Relaxed point defects in Sr2HoNbO6 (I4/m)

Each is one defect in a periodic cell, named by the atoms that it adds and removes. Nearby atoms may have rearranged, and its site needn't be the most stable one. Unless it was free, the lattice is the bulk crystal's, which may come from another functional.

One Sr vacancy (Ho6Nb6O36Sr11, charge -2), relaxed in r2SCAN:
59
Lattice="2.8905 -8.6716 -4.1979 8.6716 -2.8905 4.1979 -2.8905 -8.6716 4.1979" pbc="T T T"
Sr 2.912 -11.539 -2.105
O 2.838 -8.897 -1.988
O 1.319 -15.566 -0.405
O 7.635 -12.763 -0.221
O 4.628 -7.723 -0.074
Ho 5.658 -5.802 -0.065
O 1.139 -3.823 -0.095
Ho 0.005 -17.273 0.025
Nb 2.892 -14.439 -0.023
O 1.879 -12.735 -0.035
Ho -0.011 -11.641 0.046
Ho 5.772 -11.551 0.002
O 6.888 -9.67 0.039
Nb 2.899 -8.688 -0.011
Nb 8.65 -8.684 0.009
Ho 0.111 -5.756 -0.02
Nb 2.862 -2.889 0
O 4.665 -13.438 0.1
O 3.885 -10.456 0.133
O 9.636 -10.399 0.081
O 1.168 -9.75 0.077
O 1.82 -7.072 0.221
O 3.96 -4.487 0.416
O 2.956 -14.584 1.942
O 8.709 -14.189 2.017
O 3.045 -8.703 2.034
O 8.495 -8.564 1.992
O 2.697 -2.654 2.026
Sr 2.956 -17.365 2.074
Sr 2.784 -11.506 2.071
Sr 0.028 -8.696 2.112
Sr 5.804 -8.636 2.08
Sr 8.558 -5.81 2.091
O 5.566 -17.561 2.18
Sr 5.761 -14.443 2.199
O 6.051 -11.659 2.22
Sr 8.696 -11.601 2.154
O 0.121 -11.481 2.219
O 5.848 -5.988 2.185
O 0.237 -5.518 2.159
Sr 2.852 -5.858 2.26
O 7.35 -16.244 3.795
O 4.059 -12.619 4.022
O 1.122 -7.456 4.022
O 4.792 -9.855 4.146
O 7.514 -4.729 4.134
O 4.687 -15.615 4.156
Nb 5.788 -11.584 4.207
O 1.727 -10.53 4.173
O -1.012 -9.773 4.162
Ho 2.903 -8.692 4.207
Nb 5.814 -5.758 4.21
O 7.492 -10.499 4.345
O 6.866 -7.47 4.317
O 6.809 -13.297 4.368
O 4.123 -6.841 4.391
Sr 2.869 -11.565 6.214
O 5.536 -11.582 6.2
Sr 5.808 -8.704 6.178

One interstitial O atom (Ho6Nb6O37Sr12, charge -2), relaxed in r2SCAN:
61
Lattice="2.8905 -8.6716 -4.1979 8.6716 -2.8905 4.1979 -2.8905 -8.6716 4.1979" pbc="T T T"
Ho 2.854 -8.718 -4.14
Sr 2.757 -11.504 -2.17
O 3.097 -8.95 -1.96
Sr 5.819 -8.694 -1.995
O 1.774 -12.818 -0.262
O 7.514 -12.877 -0.208
O 1.874 -6.965 -0.218
Nb 2.869 -14.459 0.042
O 4.561 -13.409 -0.023
Ho 5.747 -11.557 0.024
O 1.122 -9.68 0.014
Nb 8.681 -8.72 -0.024
O 4.584 -7.646 0.023
O 1.187 -15.532 0.116
O 6.955 -9.758 0.111
Nb 2.869 -8.704 0.059
Ho 5.793 -5.793 0.092
O 1.258 -3.99 0.114
O 3.896 -10.401 0.276
O 9.731 -10.384 0.333
O 4 -4.53 0.257
O 7.186 -15.67 1.253
O 2.716 -14.179 2.03
O 8.86 -14.03 2.028
O 2.559 -8.637 2.015
O 8.489 -8.426 2.025
Sr 2.685 -5.686 1.989
O 2.751 -2.615 2.024
Sr 0.05 -14.38 2.106
Sr 8.621 -11.625 2.113
Sr 0.062 -8.657 2.109
Sr 5.872 -8.56 2.09
Sr 5.851 -3.015 2.135
Sr 5.605 -14.244 2.217
O 0.216 -11.767 2.209
O 5.987 -11.746 2.218
Sr 2.813 -11.498 2.205
O 0.111 -6.081 2.227
O 6.282 -5.791 2.17
O 5.894 -17.828 2.267
Sr 8.703 -5.807 2.278
O 4.303 -6.967 3.073
O 4.638 -15.778 3.84
O -1.099 -9.921 3.888
O 4.759 -9.851 3.956
O 4.077 -12.581 4.105
Ho 8.632 -14.442 4.151
Nb 0.064 -11.492 4.233
Nb 5.778 -11.527 4.234
O 7.517 -10.564 4.233
O 1.706 -10.436 4.232
Ho 8.668 -8.693 4.189
Nb 5.611 -5.924 4.234
O 7.444 -4.713 4.19
O 7.473 -16.332 4.263
Ho 3.069 -8.443 4.256
O 6.878 -7.477 4.442
O 6.769 -13.287 4.45
O 1.094 -7.441 4.52
O 5.572 -11.33 6.217
Sr 5.781 -8.699 6.381

One interstitial O atom (Ho6Nb6O37Sr12, charge -1, atomic moments summing to 0.9 μB), loosely relaxed in r2SCAN:
61
Lattice="2.8905 -8.6716 -4.1979 8.6716 -2.8905 4.1979 -2.8905 -8.6716 4.1979" pbc="T T T"
Ho 2.873 -8.694 -4.14
Sr 2.821 -11.489 -2.109
O 3.137 -8.9 -1.952
Sr 5.807 -8.674 -1.946
O 1.824 -12.782 -0.199
O 7.561 -12.844 -0.191
O 1.872 -6.961 -0.228
O 1.166 -15.503 0.047
Nb 2.867 -14.466 0.033
O 4.578 -13.427 -0.028
Ho 5.755 -11.566 0.024
O 1.132 -9.677 0.014
Nb 8.679 -8.716 -0.017
O 6.966 -9.759 0.131
Nb 2.87 -8.697 0.064
O 4.58 -7.639 0.134
Ho 5.779 -5.793 0.088
O 1.244 -3.976 0.144
O 3.897 -10.397 0.272
O 3.989 -4.533 0.286
O 9.746 -10.365 0.353
O 2.702 -14.232 2.038
O 8.849 -14.082 2.036
O 2.541 -8.581 2.026
O 8.539 -8.383 2.014
Sr 2.68 -5.735 1.984
O 2.749 -2.585 2.027
Sr 0.013 -14.399 2.068
Sr 8.616 -11.625 2.125
Sr 0.027 -8.65 2.084
Sr 5.898 -8.595 2.128
Sr 5.825 -2.991 2.089
Sr 5.583 -14.249 2.224
O 0.175 -11.806 2.214
O 5.977 -11.756 2.213
Sr 2.795 -11.557 2.168
O 0.124 -6.072 2.223
O 6.26 -5.786 2.19
O 5.89 -17.817 2.251
Sr 8.725 -5.781 2.261
O 4.335 -6.962 3.211
O 4.626 -15.781 3.848
O -1.098 -9.921 3.876
O 4.742 -9.861 3.969
O 4.081 -12.604 4.092
O 7.468 -16.31 4.151
Ho 8.651 -14.446 4.176
Nb 0.036 -11.509 4.24
Nb 5.769 -11.538 4.226
O 1.714 -10.477 4.207
O 7.494 -10.536 4.203
Ho 8.673 -8.681 4.19
Ho 2.961 -8.57 4.246
Nb 5.732 -5.837 4.236
O 7.489 -4.728 4.219
O 6.795 -13.272 4.445
O 6.87 -7.486 4.437
O 1.071 -7.458 4.534
O 4.256 -6.965 5.263
O 5.566 -11.354 6.213
Sr 5.753 -8.723 6.331

One interstitial Sr atom (Ho6Nb6O36Sr13, charge +2), loosely relaxed in r2SCAN:
61
Lattice="2.8905 -8.6716 -4.1979 8.6716 -2.8905 4.1979 -2.8905 -8.6716 4.1979" pbc="T T T"
Sr 2.824 -11.569 -2.123
O 2.784 -9.02 -2.018
O 1.616 -12.946 -0.409
O 1.79 -7.015 -0.369
O 7.691 -12.653 -0.259
O 4.551 -7.594 -0.238
O 4.51 -13.285 -0.145
Ho 5.793 -11.478 -0.055
Nb 2.92 -8.659 -0.062
Nb 2.91 -14.436 0.002
Ho 11.5 -11.625 0.042
Ho -0.011 -11.464 0.044
Ho 5.736 -5.776 0.005
Ho 0.058 -5.744 -0.047
Nb 2.88 -2.881 0.02
O 1.282 -15.646 0.124
O 3.891 -10.379 0.082
O 6.834 -9.6 0.127
Nb 8.537 -8.641 0.084
O 1.187 -3.912 0.09
O 9.689 -10.283 0.179
O 1.201 -9.715 0.209
O 3.907 -4.578 0.186
Sr 0.071 -14.381 2.028
Sr 5.492 -14.199 2.034
O 2.808 -14.106 1.957
O 8.549 -14.045 1.995
Sr 2.818 -11.539 2.033
O 2.922 -8.403 1.983
O 2.984 -2.589 1.976
Sr 2.901 -17.357 2.057
Sr 7.795 -16.29 2.078
O 8.328 -8.403 2.055
Sr 2.864 -5.801 2.119
O 5.697 -17.491 2.233
O 0.086 -11.715 2.193
O 5.714 -11.605 2.166
Sr 8.72 -11.527 2.209
Sr 5.757 -8.653 2.202
O 0.267 -6.151 2.182
O 5.834 -6.069 2.197
Sr 0.3 -8.802 2.266
O 4.699 -15.566 3.945
O 1.687 -10.42 3.983
O 3.96 -12.531 4.114
Nb 5.708 -11.651 4.14
O -1.054 -9.865 4.064
Nb 5.805 -5.639 4.114
O 7.551 -4.849 4.103
O 6.724 -13.303 4.188
O 7.466 -10.562 4.194
Ho 2.906 -8.645 4.172
O 4.006 -6.686 4.312
O 7.327 -16.181 4.4
O 4.795 -9.796 4.368
O 1.125 -7.392 4.453
O 6.759 -7.473 4.626
Sr 5.836 -14.473 6.244
O 5.632 -11.715 6.196
Sr 2.912 -11.385 6.191
Sr 6.647 -9.57 6.155

One interstitial Sr atom (Ho6Nb6O36Sr13, charge +3, atomic moments summing to 0.9 μB), loosely relaxed in r2SCAN:
61
Lattice="2.8905 -8.6716 -4.1979 8.6716 -2.8905 4.1979 -2.8905 -8.6716 4.1979" pbc="T T T"
Sr 2.828 -11.594 -2.106
O 2.792 -9.023 -2.016
O 1.513 -13.033 -0.468
O 7.73 -12.585 -0.255
O 1.801 -7.015 -0.342
O 4.571 -7.595 -0.241
O 4.479 -13.265 -0.142
Ho 5.781 -11.474 -0.057
Nb 2.94 -8.665 -0.062
Nb 2.898 -14.444 0.008
Ho 11.499 -11.663 0.043
Ho 0.008 -11.443 0.049
Ho 0.047 -5.762 -0.041
Ho 5.729 -5.757 0.005
Nb 2.878 -2.875 0.008
O 3.884 -10.391 0.077
O 6.793 -9.562 0.072
Nb 8.518 -8.705 0.078
O 1.203 -3.938 0.064
O 1.302 -15.697 0.162
O 9.72 -10.261 0.168
O 1.208 -9.707 0.195
O 3.904 -4.601 0.171
Sr 2.871 -17.364 2.006
Sr 0.075 -14.389 2.047
Sr 5.475 -14.186 2.027
O 2.81 -14.093 1.957
O 8.564 -14.031 1.986
O 8.316 -8.479 2.044
O 2.944 -8.424 1.986
O 2.964 -2.618 1.967
Sr 7.806 -16.26 2.076
Sr 2.842 -11.512 2.067
Sr 2.832 -5.805 2.1
O 5.69 -17.447 2.24
O 0.138 -11.714 2.188
O 5.735 -11.577 2.171
Sr 8.745 -11.519 2.246
Sr 0.31 -8.791 2.245
Sr 5.742 -8.637 2.211
O 0.252 -6.137 2.182
O 5.832 -6.033 2.197
O 4.74 -15.527 4.018
O 1.695 -10.416 4.024
O -1.052 -9.881 4.044
O 3.976 -12.528 4.105
Nb 5.736 -11.652 4.148
Nb 5.775 -5.583 4.111
O 7.569 -4.903 4.128
O 6.729 -13.313 4.173
O 7.485 -10.589 4.247
Ho 2.917 -8.633 4.177
O 4.016 -6.655 4.304
O 7.259 -16.133 4.41
O 4.807 -9.781 4.388
O 1.134 -7.381 4.426
O 6.745 -7.506 4.593
Sr 2.92 -11.373 6.146
Sr 5.811 -14.484 6.244
O 5.619 -11.736 6.202
Sr 6.626 -9.582 6.19

One interstitial Ho atom (Ho7Nb6O36Sr12, charge +3), loosely relaxed in r2SCAN:
61
Lattice="2.8905 -8.6716 -4.1979 8.6716 -2.8905 4.1979 -2.8905 -8.6716 4.1979" pbc="T T T"
Sr 2.81 -11.514 -2.164
O 2.821 -8.847 -2.068
Sr 5.891 -8.736 -2.047
O 1.128 -15.463 -0.361
O 4.523 -13.391 -0.255
O 1.978 -6.935 -0.285
O 1.749 -12.816 -0.194
Nb 2.893 -14.464 -0.096
O 7.688 -12.744 -0.073
Ho 5.766 -11.56 -0.054
O 3.876 -10.44 -0.09
Nb 2.97 -8.676 -0.064
O 4.677 -7.726 -0.094
Ho 0.232 -5.699 -0.116
Ho 5.72 -5.834 0.029
Ho 0.039 -11.394 0.052
O 9.776 -10.271 0.052
Nb 8.583 -8.652 0.098
O 3.894 -4.628 0.064
O 1.203 -3.823 0.067
Nb 2.942 -2.888 0.057
O 6.959 -9.747 0.173
O 1.205 -9.62 0.188
Sr 5.426 -14.47 1.942
O 2.786 -14.312 1.914
Sr 0.123 -14.386 1.966
O 8.858 -14.154 2.007
Sr 2.813 -11.597 1.98
O 3.022 -8.521 2.012
O 8.406 -8.401 2.043
O 3.189 -2.706 2.011
O 5.387 -11.555 2.149
Sr 8.83 -11.558 2.098
O 0.218 -6.225 2.082
Sr 2.948 -5.907 2.087
O 0.061 -11.533 2.216
Sr 5.837 -8.718 2.211
O 5.733 -6.128 2.24
O 5.718 -17.367 2.252
Sr 7.994 -16.434 2.267
Sr 0.382 -8.897 2.383
O 6.727 -13.364 3.875
O 7.464 -10.534 3.938
O 4.68 -15.614 4.015
Nb 5.7 -11.776 4.031
O 1.786 -10.482 4.026
O 7.548 -4.795 3.951
Ho -2.836 -8.731 4.153
Ho 3.002 -8.703 4.218
Nb 5.835 -5.704 4.163
O -0.937 -9.814 4.309
O 4.015 -12.614 4.369
O 1.118 -7.437 4.403
O 7.346 -16.117 4.485
O 4.115 -6.789 4.45
O 4.879 -9.872 4.61
O 6.857 -7.623 4.663
Ho 6.808 -9.717 5.779
Sr 5.882 -14.481 6.148
O 6.179 -11.77 6.104
Sr 2.896 -11.398 6.306

One interstitial Ho atom (Ho7Nb6O36Sr12, charge +2, atomic moments summing to 0.9 μB), loosely relaxed in r2SCAN:
61
Lattice="2.8905 -8.6716 -4.1979 8.6716 -2.8905 4.1979 -2.8905 -8.6716 4.1979" pbc="T T T"
Sr 2.82 -11.506 -2.152
O 2.791 -8.862 -2.057
Sr 5.915 -8.729 -2.027
O 1.107 -15.442 -0.362
O 4.512 -13.392 -0.333
O 1.975 -6.924 -0.294
O 1.778 -12.8 -0.171
Nb 2.887 -14.467 -0.116
O 7.69 -12.758 -0.057
O 3.886 -10.423 -0.095
Nb 2.966 -8.669 -0.061
O 4.664 -7.701 -0.119
Ho 0.209 -5.714 -0.124
Ho 5.77 -11.567 -0.036
Ho 5.749 -5.811 0.026
O 3.898 -4.628 0.045
Ho 0.051 -11.404 0.052
O 9.766 -10.276 0.087
Nb 8.588 -8.644 0.106
O 1.208 -3.84 0.121
Nb 2.938 -2.892 0.07
O 6.96 -9.741 0.188
O 1.206 -9.615 0.209
O 2.798 -14.307 1.905
Sr 0.142 -14.387 1.97
Sr 5.449 -14.351 1.957
O 8.895 -14.177 2.009
Sr 2.846 -11.602 2.006
O 3.026 -8.504 2.013
O 8.395 -8.324 2.035
O 3.229 -2.708 2.014
O 5.361 -11.642 2.098
Sr 8.799 -11.605 2.091
O 0.187 -6.268 2.07
Sr 2.95 -5.902 2.065
Sr 7.99 -16.454 2.248
O 0.018 -11.535 2.229
Sr 5.837 -8.763 2.235
O 5.715 -6.143 2.235
O 5.708 -17.401 2.261
Sr 0.361 -8.916 2.399
O 7.472 -10.459 3.832
O 6.802 -13.359 3.861
O 7.544 -4.792 3.947
O 4.698 -15.605 3.979
O 1.767 -10.468 4.008
Nb 5.73 -11.762 4.067
Ho -2.838 -8.726 4.165
Ho 2.977 -8.678 4.224
Nb 5.848 -5.731 4.156
O 3.986 -12.603 4.392
O -0.945 -9.82 4.361
O 1.097 -7.441 4.408
O 7.374 -16.137 4.476
O 4.094 -6.77 4.466
O 4.828 -9.828 4.628
O 6.835 -7.61 4.636
Ho 6.762 -9.807 5.733
Sr 5.902 -14.444 6.123
O 6.238 -11.846 6.175
Sr 2.906 -11.395 6.3

One interstitial Nb atom (Ho6Nb7O36Sr12, charge +5), loosely relaxed in r2SCAN:
61
Lattice="2.8905 -8.6716 -4.1979 8.6716 -2.8905 4.1979 -2.8905 -8.6716 4.1979" pbc="T T T"
Sr 2.823 -11.461 -2.164
O 2.901 -8.793 -2.09
Sr 5.855 -8.715 -2.075
O 1.051 -15.434 -0.696
O 4.486 -13.404 -0.255
O 2.01 -6.943 -0.281
O 1.716 -12.859 -0.177
Nb 2.89 -14.454 -0.12
O 3.847 -10.46 -0.092
Nb 2.983 -8.679 -0.073
Ho 0.332 -5.667 -0.126
O 7.664 -12.632 -0.041
Ho 5.713 -11.522 -0.036
O 4.696 -7.746 -0.027
Ho 5.672 -5.835 0.042
O 3.847 -4.63 0.048
O 1.163 -3.755 0.016
Ho 0.006 -11.385 0.052
O 9.778 -10.238 0.064
O 6.939 -9.735 0.075
O 1.234 -9.647 0.128
Nb 8.558 -8.643 0.112
Nb 2.934 -2.862 0.055
O 2.717 -14.456 1.864
Sr 5.388 -14.606 1.965
Sr 0.118 -14.336 1.976
O 8.891 -14.198 1.973
Sr 2.77 -11.562 1.965
O 3.035 -8.576 2.021
O 0.194 -6.345 2.036
O 3.103 -2.735 2.016
Sr 8.888 -11.495 2.124
Sr 5.791 -8.661 2.12
O 8.335 -8.505 2.076
Sr 2.949 -5.939 2.085
O 0.126 -11.517 2.205
O 5.429 -11.31 2.206
O 5.722 -17.3 2.257
O 5.735 -6.059 2.27
Sr 8.033 -16.491 2.356
Sr 0.45 -8.924 2.363
O 6.691 -13.337 3.829
Nb 5.617 -11.808 4.027
O 7.523 -4.775 3.974
O 4.648 -15.599 4.092
O 1.805 -10.479 4.096
O 7.682 -10.636 4.167
Ho 3.023 -8.698 4.232
Nb 5.73 -5.553 4.191
O 3.951 -12.584 4.304
O -0.938 -9.782 4.257
O 1.147 -7.434 4.348
O 4.172 -6.795 4.447
O 7.296 -16.077 4.547
O 5.027 -9.848 4.739
O 6.923 -8.005 4.86
Nb 6.914 -9.788 5.673
O 6.2 -11.694 6.06
Sr 5.826 -14.501 6.165
Sr 2.824 -11.338 6.335
Ho 5.823 -11.603 8.324

One interstitial Nb atom (Ho6Nb7O36Sr12, charge +4, atomic moments summing to 0.9 μB), loosely relaxed in r2SCAN:
61
Lattice="2.8905 -8.6716 -4.1979 8.6716 -2.8905 4.1979 -2.8905 -8.6716 4.1979" pbc="T T T"
Sr 2.802 -11.5 -2.17
O 2.885 -8.801 -2.083
Sr 5.877 -8.711 -2.046
O 1.084 -15.435 -0.549
O 4.512 -13.415 -0.331
O 1.969 -6.956 -0.299
O 1.757 -12.834 -0.163
Nb 2.911 -14.458 -0.107
Ho 5.72 -11.53 -0.062
O 3.853 -10.452 -0.112
Nb 2.978 -8.682 -0.066
Ho 0.26 -5.687 -0.145
O 7.682 -12.638 -0.042
Ho 0.02 -11.417 0.04
O 4.673 -7.711 -0.043
O 3.888 -4.624 0
O 9.767 -10.243 0.097
O 1.211 -9.64 0.137
Nb 8.559 -8.637 0.114
Ho 5.722 -5.817 0.056
O 1.198 -3.815 0.099
Nb 2.935 -2.874 0.058
O 6.929 -9.734 0.18
O 2.777 -14.376 1.885
Sr 5.438 -14.481 1.967
Sr 0.129 -14.377 1.97
O 8.882 -14.196 1.967
Sr 2.762 -11.594 1.977
O 3.027 -8.561 2.014
O 0.197 -6.352 2.043
Sr 2.94 -5.936 2.019
O 3.19 -2.722 2.007
O 5.311 -11.569 2.14
Sr 8.865 -11.526 2.145
O 8.327 -8.343 2.054
O 0.052 -11.514 2.205
Sr 5.81 -8.681 2.197
O 5.677 -17.369 2.263
Sr 7.995 -16.518 2.285
O 5.709 -6.096 2.27
Sr 0.408 -8.933 2.364
O 6.75 -13.303 3.868
O 7.439 -10.498 3.921
O 7.53 -4.788 3.949
O 4.674 -15.586 4.015
Nb 5.677 -11.735 4.008
O 1.801 -10.482 4.044
Ho -2.844 -8.717 4.145
Ho 2.994 -8.692 4.229
Nb 5.739 -5.569 4.179
O -0.945 -9.807 4.303
O 1.125 -7.444 4.38
O 4.146 -6.781 4.439
O 7.321 -16.107 4.514
O 4.043 -12.611 4.452
O 4.937 -9.881 4.705
O 6.94 -7.948 4.879
Nb 6.909 -9.77 5.772
Sr 5.875 -14.456 6.13
O 6.314 -11.693 6.109
Sr 2.868 -11.334 6.308

O in place of one Sr atom (Ho6Nb6O37Sr11, charge -2), loosely relaxed in r2SCAN:
60
Lattice="2.8905 -8.6716 -4.1979 8.6716 -2.8905 4.1979 -2.8905 -8.6716 4.1979" pbc="T T T"
Sr 2.872 -11.578 -2.125
O 2.62 -8.814 -1.999
Sr 5.787 -8.738 -2.035
O 1.299 -15.604 -0.326
O 9.631 -10.423 -0.185
O 3.865 -10.462 -0.123
O 4.562 -7.71 -0.099
Ho 0.124 -5.787 -0.061
Ho 5.676 -5.84 -0.116
Nb 2.872 -14.481 -0.025
O 4.624 -13.437 -0.024
O 7.638 -12.78 0.046
Ho 5.763 -11.575 -0.029
Nb 2.866 -8.723 -0.014
Nb 8.652 -8.714 -0.013
O 1.173 -3.87 0.003
Ho -0.026 -11.662 0.058
O 1.159 -9.804 0.131
O 6.902 -9.705 0.086
O 1.857 -12.792 0.162
O 1.748 -7.15 0.407
O 3.936 -4.511 0.524
O 3.169 -14.79 1.898
O 8.685 -8.671 1.94
O 8.949 -14.439 1.991
Sr 2.962 -11.525 2.04
O 3.22 -8.865 2.012
Sr -0.115 -8.659 2.037
Sr 5.642 -2.907 2.003
O 2.946 -2.682 1.997
O 5.382 -17.432 2.138
Sr 5.727 -14.633 2.124
O -0.441 -11.172 2.141
Sr 5.794 -8.703 2.091
O -0.072 -5.491 2.128
Sr 8.672 -11.702 2.16
O 5.569 -11.386 2.183
O 5.64 -5.909 2.177
Sr 2.836 -5.989 2.302
O 1.047 -13.188 3.227
O 7.31 -16.235 3.732
O 1.181 -7.419 3.764
O 6.851 -13.244 3.861
O 1.715 -10.599 4.006
O 7.506 -4.751 4.031
Nb -0.084 -11.484 4.105
O 7.462 -10.499 4.13
O 6.873 -7.512 4.084
Ho 8.634 -20.18 4.204
O 4.041 -12.661 4.191
Nb 5.758 -11.599 4.179
Ho 2.875 -8.75 4.187
Nb 5.827 -5.805 4.162
O 4.663 -15.645 4.262
O -1.032 -9.779 4.346
O 4.137 -6.91 4.383
O 4.733 -9.904 4.45
Sr 5.731 -14.445 6.23
O 5.914 -11.81 6.159
Sr 5.924 -8.575 6.183

O in place of one Sr atom (Ho6Nb6O37Sr11, charge -4), relaxed in r2SCAN:
60
Lattice="2.8905 -8.6716 -4.1979 8.6716 -2.8905 4.1979 -2.8905 -8.6716 4.1979" pbc="T T T"
Ho 2.849 -8.514 -4.067
Sr 2.926 -11.583 -2.157
O 2.823 -8.972 -1.927
O 1.324 -15.515 -0.305
Nb 2.931 -14.406 -0.071
Ho 5.706 -5.808 -0.069
O 1.162 -3.822 -0.09
O 1.935 -12.684 0
O 3.892 -10.501 0.038
Nb 2.9 -8.712 0.018
O 4.641 -7.731 -0.022
O 4.729 -13.461 0.073
O 7.658 -12.771 0.072
Ho 0.044 -11.613 0.096
Ho 5.786 -11.567 0.061
O 7.047 -9.761 0.069
O 1.149 -9.708 0.132
O 3.947 -4.485 0.191
Nb 8.759 -8.732 0.275
O 1.892 -7.089 0.425
O 9.569 -9.746 1.82
O 3.02 -14.415 1.946
O 8.036 -7.935 2.021
O 8.824 -14.411 2.052
Sr 2.944 -11.539 2.128
O 3.126 -8.928 2.063
Sr 5.747 -8.674 2.142
Sr -0.021 -8.581 2.124
O 0.251 -5.538 2.149
O 2.882 -2.859 2.07
Sr 5.65 -2.941 2.094
Sr 3.118 -17.286 2.201
O 5.623 -17.218 2.174
Sr 5.773 -14.622 2.158
Sr 8.576 -11.838 2.248
O -0.023 -11.261 2.233
O 5.749 -5.832 2.204
Sr 2.91 -5.71 2.194
O 5.672 -11.413 2.26
O 6.996 -18.907 3.534
Ho 8.89 -8.71 3.866
O 4.63 -15.636 4.027
O 6.897 -13.221 3.982
O 7.338 -16.139 4.09
O 1.103 -7.466 4.073
O 7.513 -4.676 4.092
Nb -0.039 -11.503 4.193
O 1.764 -10.545 4.221
O 7.538 -10.466 4.172
Ho 2.901 -8.692 4.241
O 4.142 -6.849 4.236
Nb 5.875 -5.839 4.213
O 4.125 -12.626 4.34
Nb 5.824 -11.531 4.279
O 4.796 -9.853 4.41
O -0.981 -9.749 4.414
O 6.876 -7.497 4.372
Sr 5.699 -14.313 6.156
O 6.08 -11.733 6.226
Sr 5.647 -8.634 6.388

O in place of one Sr atom (Ho6Nb6O37Sr11, charge -1, atomic moments summing to 0.8 μB), loosely relaxed in r2SCAN:
60
Lattice="2.8905 -8.6716 -4.1979 8.6716 -2.8905 4.1979 -2.8905 -8.6716 4.1979" pbc="T T T"
Sr 2.821 -11.569 -2.101
O 2.641 -8.704 -1.985
Sr 5.772 -8.713 -1.92
O 1.301 -15.604 -0.378
O 3.944 -10.409 -0.229
O 9.62 -10.439 -0.209
Ho 0.125 -5.757 -0.059
Nb 2.867 -14.49 -0.01
Ho 5.791 -11.585 -0.015
Nb 2.863 -8.689 -0.006
Nb 8.671 -8.727 -0.008
O 4.571 -7.677 0.007
O 1.138 -3.811 -0.022
O 4.613 -13.423 0.079
O 7.642 -12.775 0.127
Ho -0.035 -11.659 0.064
O 1.186 -9.815 0.102
O 6.914 -9.71 0.084
O 1.849 -12.801 0.19
O 3.732 -4.737 0.221
O 1.749 -7.124 0.423
O 3.149 -14.866 1.906
O 8.718 -8.739 1.946
O 8.911 -14.504 2
Sr 3.03 -11.51 1.973
O 3.182 -8.936 2.004
Sr -0.094 -8.597 1.994
O 3.057 -2.916 1.952
Sr 5.718 -2.944 2.019
O 5.385 -17.415 2.139
Sr 5.755 -14.657 2.102
Sr 5.776 -8.72 2.112
Sr 8.566 -5.774 2.07
O -0.016 -5.462 2.145
Sr 8.656 -11.636 2.179
O 5.607 -11.336 2.186
O -0.453 -11.137 2.172
O 5.661 -5.709 2.165
Sr 2.819 -5.923 2.338
O 1.054 -13.317 3.082
O 1.19 -7.415 3.748
O 7.328 -16.251 3.757
O 6.86 -13.229 3.854
O 1.709 -10.722 3.983
O 6.887 -7.474 4.018
Ho 2.876 -14.54 4.097
O 4.033 -12.658 4.119
Nb -0.174 -11.353 4.115
O 7.516 -4.733 4.118
Ho 8.609 -20.133 4.221
Nb 5.759 -11.604 4.189
O 7.437 -10.455 4.184
Ho 2.839 -8.786 4.182
Nb 5.822 -5.782 4.181
O 4.687 -15.655 4.301
O 4.148 -6.935 4.307
O 4.693 -9.932 4.477
O -1.018 -9.712 4.464
O 5.872 -11.847 6.169
Sr 5.908 -8.573 6.155

O in place of one Sr atom (Ho6Nb6O37Sr11, charge -3, atomic moments summing to 0.9 μB), loosely relaxed in r2SCAN:
60
Lattice="2.8905 -8.6716 -4.1979 8.6716 -2.8905 4.1979 -2.8905 -8.6716 4.1979" pbc="T T T"
Ho 2.873 -8.566 -4.109
Sr 2.91 -11.546 -2.118
O 2.646 -8.872 -1.935
O 1.349 -15.56 -0.294
O 3.927 -10.446 -0.064
O 4.617 -7.704 -0.054
Ho 0.178 -5.782 -0.129
Ho 5.703 -5.801 -0.064
Nb 2.926 -14.422 -0.037
Ho 5.818 -11.556 0.048
Nb 2.899 -8.686 0.029
O 1.149 -3.821 0.012
Nb 2.856 -2.859 -0.003
O 4.701 -13.42 0.074
O 7.688 -12.754 0.102
O 1.931 -12.708 0.11
Ho 0.043 -11.637 0.104
O 7.03 -9.727 0.099
Nb 8.739 -8.704 0.138
O 1.193 -9.763 0.231
O 3.941 -4.497 0.182
O 1.835 -7.101 0.478
O 9.519 -9.599 1.831
O 3.067 -14.582 1.948
O 8.199 -8.042 2.015
Sr 5.662 -2.914 2.037
O 8.942 -14.396 2.053
Sr 3.014 -11.482 2.075
O 3.234 -8.894 2.052
Sr 5.784 -8.664 2.136
O 2.996 -2.817 2.061
Sr 3.037 -17.313 2.202
O 5.502 -17.284 2.168
Sr 5.75 -14.627 2.163
O 5.646 -11.352 2.244
O -0.246 -11.296 2.231
Sr -0.038 -8.642 2.151
O 5.701 -5.861 2.211
Sr 2.912 -5.759 2.248
O 0.124 -5.482 2.158
Sr 8.621 -11.833 2.296
O 6.979 -18.919 3.592
O 7.337 -16.143 3.923
O 6.916 -13.206 3.924
O 1.178 -7.411 3.93
O 4.657 -15.629 4.115
O 1.737 -10.535 4.066
O 7.531 -4.706 4.053
O 7.526 -10.466 4.191
Ho 2.911 -8.694 4.23
Nb 5.875 -5.816 4.219
O 4.117 -12.634 4.278
Nb 5.818 -11.545 4.254
O 6.856 -7.513 4.298
O 4.147 -6.842 4.332
O 4.776 -9.876 4.459
O -1 -9.764 4.459
Sr 5.782 -14.329 6.203
O 6.058 -11.772 6.208
Sr 5.78 -8.639 6.337
